Relaxed surfaces of RuTi2Cu2 (I4/mmm)

Miller indices refer to the conventional cell with roughly a = 3.0 Å, c = 14.3 Å. A slab's termination, or an adsorbate's site, needn't be the most stable one. Unless it was free, the lattice is the bulk crystal's, which may come from another functional.

A (110) slab (12 Cu, 6 Ru and 12 Ti atoms), relaxed in LDA:
30
Lattice="4.3123 0 0 -2.1561 6.9814 0 0 0 25.4807" pbc="T T F"
Ti 2.156 1.394 7.295
Ti 0 5.587 7.295
Cu 0 2.882 7.399
Cu 2.156 4.099 7.399
Ru 0 0 7.5
Ru 2.156 0 9.517
Ti 0 1.476 9.48
Cu 2.156 2.853 9.498
Cu 0 4.129 9.498
Ti 2.156 5.506 9.48
Ru 0 0 11.663
Ti 2.156 1.476 11.67
Cu 0 2.895 11.652
Cu 2.156 4.086 11.652
Ti 0 5.505 11.67
Ru 2.156 0 13.818
Ti 0 1.476 13.811
Cu 2.156 2.895 13.828
Cu 0 4.086 13.828
Ti 2.156 5.505 13.811
Ru 0 0 15.963
Ti 2.156 1.476 16
Cu 0 2.853 15.983
Cu 2.156 4.129 15.983
Ti 0 5.506 16
Ru 2.156 0 17.981
Cu 2.156 2.882 18.082
Cu 0 4.099 18.082
Ti 0 1.394 18.185
Ti 2.156 5.587 18.185

A (112) slab (12 Cu, 6 Ru and 12 Ti atoms), relaxed in LDA:
30
Lattice="4.3123 0 0 0 7.3068 0 0 0 26.7115" pbc="T T F"
Cu 0 3.295 7.615
Ti 2.156 4.798 7.811
Ru 0 6.026 8.371
Ti 2.156 0.122 8.535
Cu 0 1.439 9.114
Cu 2.156 2.67 9.24
Ti 0 4.003 9.851
Ru 2.156 5.432 10.276
Ti 0 6.832 10.719
Cu 2.156 0.891 10.995
Cu 0 1.987 11.545
Ti 2.156 3.369 11.862
Ru 0 4.765 12.341
Ti 2.156 6.192 12.741
Cu 0 0.2 13.276
Cu 2.156 1.38 13.436
Ti 0 2.695 13.97
Ru 2.156 4.122 14.371
Ti 0 5.518 14.849
Cu 2.156 6.901 15.167
Cu 0 0.689 15.717
Ti 2.156 2.055 15.992
Ru 0 3.455 16.436
Ti 2.156 4.884 16.861
Cu 0 6.218 17.472
Cu 2.156 0.141 17.598
Ti 0 1.458 18.176
Ru 2.156 2.861 18.341
Ti 0 4.09 18.901
Cu 2.156 5.593 19.096

A (001) slab (4 Cu, 2 Ru and 4 Ti atoms), relaxed in LDA with the first 4 atoms held:
10
Lattice="3.0492 0 0 0 3.0492 0 0 0 27.2444" pbc="T T F"
Ru 1.525 1.525 11.432
Ti 0 0 12.913
Cu 1.525 1.525 14.331
Cu 0 0 15.515
Cu 0 0 7.46
Cu 1.525 1.525 8.523
Ti 0 0 9.945
Ti 1.525 1.525 16.945
Ru 0 0 18.439
Ti 1.525 1.525 19.828

A (105) slab (12 Cu, 6 Ru and 12 Ti atoms), relaxed in LDA:
30
Lattice="3.0492 0 0 -1.5246 10.3369 0 0 0 25.154" pbc="T T F"
Ti 0 3.394 7.411
Cu 0 7.486 7.357
Ti 1.525 9.718 7.364
Cu 1.525 5.56 7.47
Ru 1.525 1.419 7.66
Cu 0 5.219 9.356
Ti 1.525 7.333 9.365
Ru 0 9.422 9.48
Ti 0 1.237 9.608
Cu 1.525 3.324 9.558
Cu 0 2.994 11.483
Ti 1.525 5.094 11.465
Ru 0 7.175 11.531
Cu 1.525 1.042 11.646
Ti 1.525 9.267 11.61
Cu 0 0.735 13.508
Ti 1.525 2.848 13.544
Ru 0 4.94 13.623
Ti 1.525 7.021 13.689
Cu 0 9.121 13.671
Ti 1.525 0.541 15.546
Cu 1.525 8.79 15.596
Ru 0 2.692 15.674
Ti 1.525 4.781 15.789
Cu 0 6.896 15.798
Ru 0 0.358 17.494
Cu 1.525 6.555 17.684
Ti 0 8.72 17.743
Ti 1.525 2.397 17.79
Cu 0 4.628 17.797
